Relaxed structures: amorphous SiO2/HfO2 with an oxide layer of 50% Ac and 50% Tm

Each slab has the added oxide between SiO2 below and HfO2 above. Learned potentials melted, quenched and relaxed it. DFT then relaxed only its middle, for up to 12 steps.

A slab (Ac4Hf24O108Si24Tm4), relaxed in r2SCAN:
164
Lattice="10.5 0 0 0 10.5 0 0 0 29" pbc="T T F"
O 0.8 4.905 5.18
O 2.121 7.28 5.163
O 0.813 2.128 5.525
O 10.127 7.461 5.535
O 3.674 9.359 5.469
O 4.831 1.484 5.573
O 3.021 3.514 5.64
Si 0.868 6.426 5.747
O 6.137 9.443 5.804
Si 1.425 3.586 5.928
O 0.05 10.174 5.938
Si 4.831 10.38 6.047
Si 3.241 7.932 6.135
Si 4.372 2.923 6.329
O 5.405 4.219 6.313
O 4.287 6.705 6.32
Si 9.913 8.779 6.488
O 6.742 6.724 6.556
Si 0.687 0.964 6.675
O 8.355 8.876 6.718
Si 6.857 8.357 6.8
Si 5.452 5.758 6.927
O 2.126 0.716 7.417
O 1.055 6.288 7.366
O 1.073 3.748 7.503
O 4.603 10.493 7.64
O 2.691 8.242 7.653
O 10.264 1.556 7.898
O 4.023 2.496 7.872
O 0.096 8.623 7.95
Si 3.498 0.993 8.27
Si 1.317 7.613 8.256
O 6.269 8.581 8.286
O 5.309 5.519 8.533
Si 0.381 2.865 8.658
O 7.011 3.377 9.235
O 9.651 3.804 9.207
Si 6.183 4.717 9.645
O 7.388 10.253 9.715
Si 6.396 9.021 9.786
O 3.402 0.798 9.873
O 1.412 2.649 9.916
O 1.149 7.559 9.883
O 9.034 1.63 10.12
Si 8.438 3.151 10.08
O 7.378 5.727 10.097
O 4.92 9.288 10.384
O 9.834 9.584 10.472
Si 8.652 0.181 10.628
O 5.061 4.522 10.758
Si 0.029 8.173 10.93
O 6.841 7.983 10.988
Si 4.167 0.075 11.101
O 9.343 7.073 11.226
Si 7.781 6.648 11.344
Si 1.638 2.686 11.547
O 8.13 3.589 11.573
O 5.366 1.013 11.703
O 8.072 0.319 12.121
O 3.062 3.436 12.053
O 1.592 1.212 12.202
O 0.47 3.57 12.226
Si 4.292 4.566 12.163
O 3.426 9.748 12.274
O 0.652 8.429 12.377
Tm 4.961 8.081 12.487
O 3.848 6.09 12.569
Si 6.58 0.583 12.757
O 7.386 6.231 12.845
O 5.317 4.008 13.285
O 6.222 9.643 13.393
Hf 1.353 10.094 13.446
Tm 7.53 3.843 13.52
O 1.316 5.619 13.617
Si 0.516 4.184 13.742
O 6.775 1.725 13.871
O 9.513 4.654 14.132
Ac 9.822 7.178 14.343
O 4.709 7.734 14.496
O 2.23 8.457 14.452
O 10.188 10.048 14.528
Hf 2.805 6.462 14.678
Ac 3.895 2.604 14.82
O 1.251 3.176 14.779
O 2.34 0.45 15.02
O 3.976 5.061 15.396
O 4.856 0.351 15.725
O 7.145 4.44 15.75
Tm 5.818 6.233 15.67
Hf 3.592 9.359 15.717
Ac 7.532 10.336 15.742
O 1.153 6.603 16.027
O 7.727 7.425 15.988
O 8.474 2.142 16.098
Ac 0.514 1.445 16.526
Si 7.322 3.107 16.689
O 3.936 7.481 16.693
O 5.806 2.483 16.773
O 2.891 2.3 17.477
O 3.084 10.062 17.595
O 9.423 10.354 17.554
O 9.742 5.063 17.747
O 6.179 10.357 17.822
Hf 4.593 1.163 17.883
O 5.928 5.76 17.929
Tm 8.126 6.547 17.939
O 2.628 5.066 17.985
Hf 0.874 6.294 17.955
O 7.673 3.357 18.302
O 10.011 7.686 18.338
Hf 4.026 6.588 18.456
O 2.201 7.532 18.912
O 0.687 2.723 18.951
O 4.658 2.786 19.244
Hf 2.62 3.518 19.159
O 7.695 8.155 19.188
Hf 9.488 9.447 19.254
Hf 9.694 3.975 19.42
Hf 6.098 4.233 19.425
O 4.605 8.153 19.499
Hf 2.728 9.356 19.458
Hf 6.25 9.401 19.525
O 4.357 0.185 19.849
O 0.897 10.176 19.818
O 0.761 5.186 19.884
O 7.91 5.216 19.932
O 7.902 0.089 20.007
O 4.371 5.222 19.968
O 9.637 4.05 21.561
O 2.638 4.053 21.558
O 6.135 4.055 21.559
O 2.637 9.301 21.573
O 6.135 9.303 21.574
O 9.636 9.299 21.572
O 2.638 1.327 21.761
O 6.14 1.327 21.763
O 9.638 1.322 21.766
O 2.637 6.579 21.758
O 6.142 6.579 21.763
O 9.639 6.577 21.759
Hf 0.888 5.465 22.043
Hf 4.388 5.467 22.043
Hf 7.89 5.465 22.047
Hf 0.889 0.213 22.057
Hf 4.388 0.214 22.057
Hf 7.886 0.213 22.059
Hf 2.639 2.804 23.143
Hf 6.138 2.803 23.144
Hf 9.639 2.799 23.145
Hf 2.638 8.046 23.153
Hf 6.14 8.048 23.154
Hf 9.639 8.045 23.153
O 0.891 4.094 23.514
O 4.384 4.095 23.514
O 7.884 4.092 23.516
O 0.888 9.341 23.529
O 4.387 9.341 23.529
O 7.883 9.339 23.53
O 0.888 1.655 23.575
O 4.388 1.656 23.574
O 7.888 1.654 23.579
O 0.887 6.899 23.574
O 4.388 6.9 23.573
O 7.893 6.899 23.577

A slab (Ac4Hf24O108Si24Tm4), relaxed in r2SCAN:
164
Lattice="10.5 0 0 0 10.5 0 0 0 30" pbc="T T F"
O 8.537 1.519 5.492
O 7.627 9.33 5.528
O 7.318 6.586 5.594
O 9.685 7.836 5.724
O 0.241 3.421 5.835
O 8.149 4.062 5.767
O 1.026 5.926 5.998
O 5.529 4.662 6.139
Si 7.677 0.293 6.223
Si 9.214 2.897 6.151
Si 8.112 7.9 6.158
Si 7.079 5.138 6.328
O 2.837 4.144 6.386
Si 1.261 4.443 6.636
Si 0.442 7.311 6.577
O 6.146 0.677 6.656
O 1.574 8.473 6.842
Si 4.309 4.074 7.064
O 4.557 2.524 7.377
O 8.451 0.153 7.64
O 9.367 2.627 7.749
O 7.882 7.853 7.779
O 7.405 5.312 7.92
Si 5.653 1.527 7.975
O 10.353 6.924 8.027
O 3.285 7.091 8.14
Si 2.449 8.462 8.226
O 0.984 4.418 8.255
Si 8.473 1.536 8.509
O 4.376 4.827 8.499
O 7.002 2.208 8.578
O 3.362 9.729 8.574
Si 7.291 6.694 8.768
O 5.745 7.101 8.916
Si 0.266 5.623 9.041
Si 4.351 6.326 9.075
O 5.096 0.793 9.302
O 1.407 8.614 9.481
Si 3.865 10.451 9.946
O 9.676 4.807 9.952
O 8.823 1.261 10.067
O 1.287 6.192 10.164
O 7.99 6.834 10.202
O 4.033 6.519 10.643
O 2.784 0.716 10.812
Si 1.169 7.689 10.75
O 4.491 9.207 10.866
O 10.203 7.896 11.364
Si 9.825 4.402 11.529
Si 8.389 1.582 11.606
Si 8.776 7.149 11.569
Si 3.989 7.857 11.568
O 9.195 2.971 11.943
O 2.319 7.989 11.881
O 0.888 4.205 11.954
O 6.881 1.816 12.082
O 5.47 4 12.156
O 9.033 5.668 12.28
O 8.922 0.271 12.435
O 7.953 8.167 12.492
Ac 1.783 1.316 12.937
Si 5.765 2.652 12.96
O 4.648 7.574 12.993
O 4.521 1.586 13.206
O 3.178 5.369 13.218
Si 1.694 4.765 13.305
Si 8.192 9.582 13.346
Tm 5.242 5.455 13.591
O 0.871 6.081 13.716
O 6.719 10.047 13.845
O 1.728 3.446 14.225
Tm 2.549 7.477 14.173
O 2.837 9.875 14.171
Hf 4.794 10.423 14.396
O 6.179 3.249 14.475
O 9.097 9.235 14.612
O 0.511 1.377 15.109
O 6.532 6.568 15.101
Ac 9.591 6.503 15.311
O 5.004 8.739 15.643
O 3.957 6.377 15.691
O 1.219 7.736 15.674
O 5.303 0.978 15.944
Si 5.376 7.217 15.991
Hf 1.05 2.969 16.244
O 10.052 4.328 16.297
Ac 0.938 9.899 16.368
Hf 6.409 2.731 16.556
O 2.273 4.519 16.631
Ac 7.296 9.683 16.567
O 7.895 1.471 17.01
O 2.551 1.637 17.029
Si 3.509 5.363 17.04
O 9.166 8.132 16.978
O 4.907 4.583 17.2
O 7.409 4.388 17.274
O 5.663 7.23 17.613
O 5.464 2.275 18.317
O 3.223 6.389 18.279
O 2.667 9.652 18.346
Hf 3.816 0.993 18.392
O 0.267 2.691 18.352
Tm 9.436 4.533 18.416
O 5.196 9.878 18.424
Hf 6.328 5.442 18.571
O 0.252 6.372 18.593
O 10.458 9.878 18.626
Hf 9.312 7.873 18.936
Hf 3.971 8.185 18.908
Tm 9.098 1.189 19.015
O 7.84 9.313 18.992
O 8.062 6.296 19.066
O 8.153 3.165 19.431
O 2.472 1.192 19.885
O 2.516 4.398 19.991
Hf 1.506 6.107 20.123
Hf 1.304 9.831 20.112
Hf 6.417 2.627 20.166
Hf 1.29 2.863 20.168
O 5.657 4.526 20.191
O 2.457 7.997 20.249
Hf 6.334 9.902 20.173
O 7.593 0.945 20.435
O 0.006 4.541 20.547
O 5.189 8.17 20.485
O 5.046 1.012 20.554
O 0.032 1.065 20.642
O 10.418 8.174 20.622
O 6.372 2.799 22.231
O 6.37 6.303 22.234
O 6.369 9.81 22.23
O 1.124 2.794 22.252
O 1.123 6.299 22.255
O 1.124 9.801 22.253
O 3.843 2.801 22.435
O 9.097 2.796 22.439
O 3.84 6.303 22.432
O 9.097 6.3 22.442
O 3.84 9.802 22.433
O 9.097 9.799 22.437
Hf 10.215 1.048 22.734
Hf 4.96 1.052 22.714
Hf 10.212 4.548 22.737
Hf 4.958 4.553 22.715
Hf 4.957 8.054 22.713
Hf 10.213 8.05 22.736
Hf 2.379 2.799 23.834
Hf 7.62 2.797 23.82
Hf 2.379 6.3 23.834
Hf 7.62 6.301 23.821
Hf 2.379 9.8 23.835
Hf 7.62 9.801 23.819
O 1.084 1.052 24.211
O 6.328 1.057 24.191
O 1.082 4.55 24.211
O 3.526 4.552 24.249
O 6.327 4.554 24.188
O 1.083 8.052 24.211
O 6.327 8.059 24.184
O 3.528 1.049 24.252
O 8.77 1.047 24.253
O 8.766 4.547 24.252
O 3.527 8.05 24.25
O 8.767 8.051 24.254

A slab (Ac4Hf24O108Si24Tm4), relaxed in r2SCAN:
164
Lattice="10.5 0 0 0 10.5 0 0 0 30" pbc="T T F"
O 0.289 7.352 5.436
O 8.168 8.371 5.434
O 7.539 0.433 5.594
O 8.546 5.795 5.644
O 2.95 8.216 5.641
O 5.524 9.154 5.566
O 7.878 3.098 5.97
Si 9.219 7.242 5.969
Si 7.068 9.426 6.036
O 3.415 0.221 6.296
O 10.325 4.081 6.341
Si 4.06 9.236 6.295
O 9.895 1.526 6.363
Si 1.636 7.568 6.362
Si 8.265 1.59 6.471
O 1.94 2.366 6.489
Si 8.732 4.411 6.462
Si 0.412 2.685 6.906
O 2.099 6.208 7.135
Si 2.875 1.327 7.34
O 9.375 7.399 7.586
O 1.203 8.597 7.552
O 7.112 9.356 7.668
O 4.313 8.902 7.846
O 7.849 1.303 8.05
O 4.19 2.051 7.986
O 8.316 4.594 8.006
O 6.361 6.809 8.322
Si 10.303 8.498 8.349
O 9.588 9.929 8.3
O 1.874 0.763 8.53
O 0.317 2.795 8.534
O 5.764 4.244 8.535
O 3.12 4.274 8.56
Si 2.657 5.803 8.609
Si 8.041 10.284 8.635
Si 6.976 5.296 8.733
Si 5.077 7.774 8.79
Si 4.426 3.384 8.888
O 3.954 6.67 9.065
Si 1.057 1.728 9.581
O 1.426 5.865 9.658
O 0.029 8.104 9.885
O 7.576 10.234 10.137
O 5.27 8.522 10.211
O 7.459 5.471 10.262
O 10.354 1.011 10.431
O 4.537 2.993 10.455
O 2.151 2.14 10.731
Si 0.611 6.812 10.661
O 4.225 0.402 10.813
Si 3.7 1.882 11.338
O 9.848 6.059 11.336
O 7.961 7.886 11.256
Si 8.23 6.299 11.397
Si 4.801 9.528 11.41
Si 7.659 9.437 11.526
O 1.681 7.313 11.762
Si 10.344 0.43 11.942
O 1.101 9.903 12.062
O 6.219 9.658 12.258
O 8.973 10.037 12.297
O 3.632 8.872 12.354
Si 2.019 8.708 12.631
O 7.624 5.861 12.8
O 3.962 1.986 12.897
O 10.356 1.576 13.041
Ac 2.932 5.925 14.043
O 1.653 8.239 14.097
Si 7.774 5.718 14.402
O 1.943 1.088 14.545
Si 0.467 1.703 14.585
O 8.02 4.193 14.865
O 9.177 6.406 14.94
Hf 3.934 1.701 15.05
O 0.345 3.29 14.986
O 3.319 3.877 14.989
Ac 9.677 8.855 14.956
O 6.439 6.306 15.135
O 9.996 0.817 15.579
O 4.876 0.022 15.656
O 3.795 7.307 15.725
O 5.683 2.623 15.86
O 7.586 9.37 15.906
Hf 9.814 4.67 16.044
O 1.432 5.792 15.983
Tm 5.582 8.575 16.164
Tm 6.124 4.558 16.472
Ac 7.406 1.1 16.839
O 2.79 1.996 16.76
Hf 2.416 3.875 16.822
O 0.571 8.592 16.805
Hf 2.257 7.582 16.991
O 8.164 4.573 17.334
O 4.164 4.729 17.423
O 0.453 3.986 17.538
O 3.062 9.229 17.747
Ac 0.952 0.305 17.879
O 5.643 8.611 18.302
O 9.323 1.28 18.598
O 5.873 0.977 18.783
O 2.509 6.619 18.816
O 9.516 6.488 18.873
O 6.077 5.871 18.98
Hf 4.385 10.14 19.011
O 2.85 0.982 19.097
O 2.41 3.882 19.294
Hf 8.043 5.126 19.348
Tm 0.689 5.231 19.34
Hf 4.182 5.098 19.422
O 7.364 3.246 19.64
O 0.946 8.978 20.011
O 9.666 4.101 20.183
Hf 6.115 7.696 20.282
O 7.613 8.849 20.257
Hf 9.368 2.147 20.366
O 4.607 3.469 20.431
Hf 6.094 2.023 20.515
Hf 2.745 2.27 20.531
Tm 9.506 7.955 20.492
O 4.255 8.842 20.512
Hf 2.427 7.832 20.593
O 0.798 1.573 20.832
O 4.341 0.989 21.049
O 7.728 6.34 20.982
O 4.177 6.357 20.973
O 7.806 1.104 21.095
O 0.902 6.483 21.06
O 2.55 2.342 22.667
O 6.046 2.339 22.665
O 9.549 2.337 22.665
O 2.542 7.591 22.661
O 6.049 7.588 22.663
O 9.551 7.588 22.663
O 2.547 5.064 22.856
O 6.049 5.063 22.857
O 9.549 5.059 22.852
O 2.549 10.316 22.858
O 6.048 10.312 22.855
O 9.549 10.312 22.854
Hf 0.799 0.932 23.148
Hf 4.299 0.933 23.149
Hf 7.799 0.93 23.147
Hf 0.797 6.182 23.145
Hf 4.298 6.18 23.144
Hf 7.8 6.179 23.145
Hf 2.548 3.597 24.249
Hf 6.048 3.595 24.248
Hf 9.549 3.595 24.247
Hf 2.547 8.845 24.245
Hf 6.048 8.845 24.245
Hf 9.549 8.844 24.246
O 0.799 2.304 24.62
O 4.299 2.305 24.622
O 7.798 2.304 24.617
O 0.798 7.553 24.619
O 4.294 7.555 24.612
O 7.8 7.553 24.615
O 0.796 4.746 24.674
O 4.298 4.747 24.674
O 7.8 4.746 24.675
O 0.797 9.996 24.675
O 4.299 9.995 24.674
O 7.798 9.995 24.674

A slab (Ac4Hf24O108Si24Tm4), relaxed in r2SCAN:
164
Lattice="10.5 0 0 0 10.5 0 0 0 29" pbc="T T F"
O 8.62 4.161 5.155
O 5.714 4.137 5.347
O 0.747 5.16 5.313
O 2.702 7.331 5.44
O 5.277 7.773 5.627
O 3.892 2.138 5.775
Si 7.195 4.681 5.825
O 7.341 6.293 5.764
Si 10.064 4.243 5.974
Si 2.022 5.938 6.029
O 3.81 9.864 5.952
O 3.202 4.806 6.063
Si 4.367 3.67 6.197
Si 3.845 8.242 6.194
O 0.061 2.708 6.324
O 7.486 8.92 6.413
Si 6.628 7.547 6.48
O 9.301 0.423 6.593
Si 3.911 0.792 6.733
Si 8.727 9.537 7.244
O 9.757 8.275 7.326
Si 9.943 1.676 7.448
O 7.202 4.192 7.363
O 9.688 4.899 7.426
O 1.394 6.51 7.412
O 2.667 0.768 7.743
O 5.21 1.019 7.729
O 4.679 3.568 7.787
O 3.847 7.892 7.798
O 6.277 7.185 8.047
Si 0.535 7.675 8.133
Si 8.517 4.153 8.283
O 8.979 2.593 8.399
O 1.433 8.998 8.376
O 0.371 0.977 8.579
Si 5.148 2.332 8.715
O 8.257 10.079 8.694
Si 1.675 0.043 8.78
Si 4.896 7.31 8.905
O 6.49 2.685 9.498
O 10.479 6.908 9.478
O 8.365 5.118 9.62
O 4.366 6.008 9.659
O 4.041 1.968 9.878
O 5.138 8.432 10.048
Si 9.094 6.548 10.225
O 2.167 0.146 10.312
O 8.252 7.929 10.265
Si 8.369 9.604 10.257
Si 3.37 1.057 11.017
O 6.996 10.123 11.02
O 9.608 10.195 11.039
Tm 6.725 3.97 11.108
Si 4.67 5.836 11.274
Si 5.617 9.303 11.306
O 6.297 6.086 11.44
O 4.643 4.239 11.594
O 4.407 10.378 11.558
O 9.216 6.015 11.761
O 2.637 1.812 12.216
O 3.659 6.593 12.242
Ac 0.211 1.063 12.66
O 5.947 8.502 12.688
O 0.721 4.433 12.862
O 7.36 3.79 13.045
Si 10.241 5.666 13.069
Tm 7.39 6.614 13.271
O 0.503 7.101 13.297
Ac 3.081 4.349 13.617
Ac 3.14 8.642 13.669
O 8.627 8.434 13.845
O 0.701 9.521 13.792
O 8.548 1.137 13.871
Tm 7.137 10.051 13.948
O 9.133 5.575 14.236
O 4.92 10.381 14.237
Si 10.247 8.264 14.301
O 5.207 3.023 14.429
Si 6.598 3.93 14.462
O 6.242 5.503 14.692
O 3.15 6.561 14.978
O 2.756 1.614 15.115
Hf 4.769 1.34 15.448
O 0.162 2.665 15.596
Hf 8.769 1.694 15.809
O 7.38 3.353 15.759
O 10.352 7.722 15.786
O 6.833 0.418 15.907
O 9.929 0.13 16.105
Si 1.726 2.436 16.112
O 2.387 3.955 16.064
O 3.217 8.802 16.236
Si 3.226 7.194 16.459
Ac 10.333 5.383 16.619
O 4.449 6.51 17.367
O 1.961 6.643 17.399
O 4.731 1.018 17.465
O 1.777 1.531 17.48
Tm 6.612 4.721 17.728
O 8.318 1.223 17.793
O 4.746 3.698 17.827
O 8.578 3.998 17.918
O 8.285 9.032 17.929
Hf 10.009 10.169 17.998
Hf 6.639 10.329 18.042
O 4.986 9.102 18.056
O 1.326 9.256 18.092
Hf 3.159 10.165 18.149
Hf 3.092 4.883 18.2
O 1.278 4.098 18.254
O 10.068 6.633 18.817
O 6.738 6.507 18.906
O 10.258 1.172 19.312
Hf 1.338 7.611 19.338
Hf 4.836 2.308 19.377
Hf 1.326 2.463 19.415
Hf 8.483 2.595 19.362
Hf 4.933 7.571 19.356
Hf 8.393 7.655 19.437
O 6.484 1.121 19.504
O 3.152 1.105 19.571
O 3.156 6.365 19.626
O 6.623 3.668 19.737
O 3.163 8.877 19.783
O 3.192 3.648 19.871
O 6.652 8.877 19.902
O 10.092 8.895 19.899
O 10.126 3.572 20.005
O 1.384 2.484 21.509
O 4.883 2.489 21.506
O 8.391 2.484 21.509
O 1.388 7.733 21.517
O 4.886 7.737 21.514
O 8.396 7.732 21.517
O 1.386 5.011 21.71
O 4.887 5.016 21.702
O 8.388 5.012 21.706
O 1.383 10.261 21.712
O 4.885 10.263 21.706
O 8.388 10.259 21.711
Hf 3.137 3.901 21.99
Hf 6.636 3.902 21.989
Hf 10.137 3.899 21.994
Hf 3.134 9.149 21.999
Hf 10.137 9.147 22.003
Hf 6.635 9.15 21.998
Hf 1.384 1.238 23.097
Hf 4.884 1.239 23.091
Hf 8.385 1.236 23.095
Hf 1.387 6.484 23.101
Hf 4.888 6.485 23.096
Hf 8.39 6.483 23.1
O 3.135 0.093 23.521
O 6.633 0.092 23.519
O 10.133 0.091 23.525
O 3.134 2.534 23.465
O 6.633 2.533 23.461
O 10.135 2.532 23.47
O 3.14 5.338 23.518
O 6.637 5.339 23.517
O 10.136 5.337 23.522
O 3.135 7.781 23.473
O 6.638 7.781 23.47
O 10.14 7.779 23.479

A slab (Ac4Hf24O108Si24Tm4), relaxed in r2SCAN:
164
Lattice="10.5 0 0 0 10.5 0 0 0 30" pbc="T T F"
O 6.755 5.609 5.504
O 3.919 6.022 5.495
O 9.316 6.219 5.512
O 10.026 8.776 5.511
O 8.464 3.611 5.679
O 1.366 6.71 5.677
O 8.96 0.891 5.893
Si 8.218 5.173 6.078
Si 10.4 7.28 6.079
O 2.693 2.35 6.191
O 5.055 3.831 6.245
Si 5.292 5.45 6.178
O 0.951 0.298 6.359
Si 9.948 10.167 6.361
Si 2.692 6.386 6.529
Si 8.991 2.382 6.598
O 4.995 1.237 6.886
Si 4.161 2.634 6.863
O 0.071 2.704 6.87
Si 1.38 1.749 6.957
O 3.12 7.67 7.423
O 5.401 6.365 7.545
O 5.299 9.043 7.497
O 2.547 5.173 7.622
O 8.339 5.241 7.697
O 10.437 7.407 7.709
O 9.418 9.768 7.859
Si 5.199 0.071 8.012
O 8.08 2.36 7.952
Si 4.609 7.704 8.08
O 3.86 3.095 8.385
O 1.715 1.569 8.52
O 6.625 0.3 8.719
Si 9.597 8.398 8.709
Si 3.162 4.442 8.95
O 3.906 0.121 8.99
O 8.208 7.57 8.978
Si 8.342 5.941 9.137
Si 7.817 1.326 9.216
Si 2.574 0.799 9.658
O 4.887 7.585 9.662
O 9.241 0.774 9.899
O 1.793 4.334 9.882
O 4.308 5.122 9.906
O 9.687 5.522 9.897
O 6.957 5.575 9.915
O 10.057 8.752 10.191
O 1.443 10.271 10.178
Si 5.483 6.191 10.303
O 7.06 2.135 10.382
Si 0.561 5.141 10.697
Si 10.36 10.303 10.659
O 2.975 1.631 10.982
O 1.266 6.404 11.399
O 5.809 6.624 11.839
Si 6.795 1.56 11.88
O 0.089 4.263 11.976
O 7.457 0.147 12.207
O 5.223 1.475 12.221
O 10.408 10.342 12.25
Si 3.651 1.646 12.476
O 7.465 2.771 12.762
O 3.502 6.03 12.806
Tm 2.027 4.58 12.938
Ac 1.654 8.153 13.08
Si 4.947 6.506 13.25
O 3.258 2.967 13.251
Ac 8.485 6.008 13.256
O 3.117 0.39 13.439
O 9.865 7.876 13.467
Tm 8.779 9.881 13.6
O 5.979 5.574 14.095
O 4.647 7.887 14.065
Si 7.795 2.621 14.328
O 7.445 8.35 14.454
O 1.378 5.779 14.583
O 8.629 1.297 14.771
O 8.536 4.01 14.779
Si 3.123 0.161 15.078
O 6.359 2.559 15.144
O 2.09 9.458 15.385
O 4.678 10.289 15.538
Hf 5.912 8.406 15.569
Tm 5.654 4.622 15.998
Si 1.927 5.335 16.027
O 2.677 1.379 16.098
O 3.471 4.78 16.114
O 1.22 3.896 16.482
Hf 5.951 1.177 16.636
O 6.031 6.756 16.661
Ac 9.382 3.112 17.008
O 6.684 9.71 17.044
O 1.664 6.485 17.134
O 4.881 2.803 17.253
Hf 2.881 3.01 17.412
O 7.236 4.595 17.51
O 7.481 1.797 17.606
Ac 1.511 9.997 17.905
O 10.369 1.147 18.424
O 10.074 4.802 18.708
Hf 6.518 6.268 18.652
O 5.433 0.797 18.814
O 4.977 4.938 18.771
O 2.776 1.622 18.884
O 0.269 8.03 18.865
O 5.214 8.042 18.861
Tm 6.429 3.156 19.031
O 2.384 4.34 19.032
Hf 1.081 6.095 18.996
Hf 6.604 9.56 19.072
O 7.81 7.774 19.241
O 2.94 9.698 19.894
O 8.256 2.628 20.015
O 7.402 5.061 20.039
O 8.25 10.113 20.059
O 2.648 6.596 20.249
Hf 4.036 0.934 20.252
Hf 9.64 1.17 20.273
Hf 9.464 8.3 20.334
Hf 3.858 4.822 20.363
Hf 9.195 4.422 20.464
Hf 4.007 8.09 20.455
O 4.847 2.9 20.697
O 10.292 6.346 20.831
O 0.099 2.88 20.943
O 5.175 6.38 20.921
O 5.357 9.788 20.878
O 0.128 9.904 20.892
O 4.05 1.119 22.525
O 9.301 1.124 22.523
O 4.054 4.62 22.526
O 9.304 4.625 22.524
O 4.056 8.125 22.528
O 9.307 8.117 22.526
O 1.325 1.119 22.719
O 6.575 1.12 22.722
O 1.329 4.62 22.721
O 6.579 4.621 22.72
O 1.334 8.119 22.719
O 6.581 8.118 22.721
Hf 0.211 2.87 23.006
Hf 5.461 2.871 23.009
Hf 0.213 6.37 23.009
Hf 5.465 6.369 23.01
Hf 0.214 9.868 23.006
Hf 5.462 9.868 23.01
Hf 2.796 1.118 24.108
Hf 8.046 1.12 24.107
Hf 2.797 4.617 24.109
Hf 8.048 4.62 24.109
Hf 2.8 8.118 24.111
Hf 8.05 8.119 24.109
O 1.647 2.867 24.535
O 4.088 2.869 24.478
O 6.898 2.871 24.536
O 9.338 2.872 24.475
O 1.65 6.37 24.539
O 4.091 6.367 24.479
O 6.901 6.369 24.538
O 9.342 6.369 24.481
O 1.649 9.867 24.535
O 4.091 9.87 24.483
O 6.9 9.868 24.536
O 9.34 9.872 24.474

A slab (Ac4Hf24O108Si24Tm4), relaxed in r2SCAN:
164
Lattice="10.5 0 0 0 10.5 0 0 0 30" pbc="T T F"
O 10.09 9.16 5.414
O 9.346 1.275 5.498
O 10.116 6.56 5.483
O 9.196 4.045 5.629
O 2.081 8.043 5.723
Si 0.441 7.893 5.995
O 7.469 5.895 6.164
Si 9.2 10.285 6.189
Si 9.087 5.543 6.274
O 4.703 9.292 6.313
O 7.614 9.796 6.286
Si 9.341 2.633 6.418
O 5.853 1.203 6.48
O 4.55 5.86 6.47
Si 3.198 8.731 6.795
Si 6.062 10.117 6.825
O 5.995 3.833 6.941
Si 6.083 5.442 6.937
O 0.166 2.857 7.32
Si 6.465 2.39 7.423
O 8.076 2.392 7.398
O 2.293 9.936 7.389
O 0.282 7.858 7.636
O 10.027 10.475 7.595
O 1.754 5.787 7.738
Si 3.392 6.002 7.671
O 9.614 5.577 7.851
O 3.493 7.612 7.948
Si 1.002 10.329 8.289
O 6.267 6.156 8.38
Si 0.398 6.431 8.447
O 6.15 9.936 8.441
O 3.85 4.76 8.641
O 1.461 1.271 8.87
O 6.029 2.026 8.94
Si 0.568 2.601 8.862
O 1.429 3.842 9.421
Si 5.917 0.547 9.604
O 1.03 9.419 9.656
O 9.78 2.209 9.799
Si 2.919 4.238 9.917
Si 6.516 6.531 9.937
O 8.061 7.071 9.917
O 0.153 6.658 10.032
O 9.21 4.543 10.072
O 4.402 0.44 10.154
O 5.447 7.675 10.415
Si 9.191 6.064 10.494
O 3.533 2.932 10.617
O 6.932 0.271 10.83
O 2.785 5.538 10.89
Si 9.457 3.226 11.044
O 6.498 5.368 11.09
Si 3.601 1.413 11.192
Si 1.598 9.626 11.155
O 2.912 8.421 11.284
O 2.181 0.627 11.374
Si 4.589 8.166 11.694
O 8.021 3.311 11.863
Si 2.615 6.65 12.05
O 0.146 3.147 12.069
O 8.828 5.956 12.107
Si 7.501 4.817 12.311
O 0.587 9.404 12.337
Si 6.894 10.147 12.33
O 5.366 9.35 12.465
O 4.215 1.421 12.645
O 4.126 6.922 12.644
O 8.074 9.151 12.703
O 1.314 6.68 12.879
Tm 9.877 7.747 13.059
O 6.803 0.739 13.536
O 7.064 4.78 13.814
Ac 0.83 1.732 13.887
Hf 4.812 0.621 14.42
O 9.1 7.779 14.845
O 9.509 2.594 15.035
Tm 7.369 2.835 14.993
Tm 8.14 9.674 15.069
O 2.998 0.96 15.276
O 4.986 2.418 15.265
O 2.264 3.459 15.308
O 10.174 0.009 15.443
O 5.683 9.809 15.596
Si 3.408 2.471 15.902
O 7.701 1.024 16.331
Ac 7.678 6.158 16.618
O 7.226 3.843 16.714
Hf 9.576 1.326 16.822
O 10.07 5.953 16.784
Tm 1.233 4.827 16.951
O 7.914 8.706 16.953
O 2.26 6.764 17.391
O 3.453 2.598 17.481
O 5.377 7.615 17.566
Hf 6.196 9.481 17.552
O 10.42 2.997 17.71
Ac 10.457 8.172 17.849
O 9.861 0.131 18.407
Hf 3.531 7.828 18.466
O 4.58 9.68 18.805
O 1.978 9.153 18.892
O 6.909 0.344 18.983
Ac 7.064 3.105 19.046
O 4.978 4.532 19.007
O 8.223 5.472 18.954
O 1.751 4.394 19.051
Hf 3.538 3.211 19.422
O 8.656 8.371 19.602
Hf 0.199 2.88 19.694
O 1.848 1.762 19.943
O 4.907 1.94 20.085
O 9.04 1.933 20.14
O 0.155 6.82 20.116
O 3.422 6.78 20.142
Hf 8.652 10.317 20.209
Hf 5.274 0.053 20.51
Hf 8.468 6.567 20.521
Hf 1.737 10.332 20.481
O 6.545 7.098 20.62
Hf 1.635 5.715 20.66
Hf 5.259 5.671 20.707
O 0.105 4.294 21.089
O 3.392 4.349 21.139
O 6.803 4.413 21.116
O 10.464 9.766 21.093
O 3.486 9.733 21.159
O 6.956 9.776 21.21
O 1.673 0.381 22.762
O 5.184 0.375 22.766
O 8.684 0.38 22.764
O 1.668 5.628 22.759
O 5.184 5.625 22.761
O 8.672 5.631 22.762
O 1.679 8.355 22.948
O 1.673 3.105 22.953
O 5.176 3.099 22.951
O 8.674 3.104 22.955
O 5.181 8.352 22.954
O 8.68 8.353 22.959
Hf 3.425 4.218 23.24
Hf 6.925 4.222 23.245
Hf 10.422 4.223 23.243
Hf 3.429 9.471 23.245
Hf 6.932 9.471 23.248
Hf 10.429 9.475 23.246
Hf 1.674 1.638 24.344
Hf 5.177 1.637 24.345
Hf 8.676 1.637 24.345
Hf 1.675 6.888 24.339
Hf 5.178 6.885 24.343
Hf 8.678 6.885 24.346
O 3.426 0.346 24.713
O 6.933 0.347 24.717
O 10.429 0.347 24.72
O 3.426 5.595 24.705
O 6.927 5.595 24.718
O 10.423 5.597 24.715
O 3.425 2.787 24.77
O 6.922 2.788 24.774
O 10.424 2.789 24.772
O 3.426 8.035 24.771
O 6.926 8.037 24.776
O 10.432 8.038 24.772
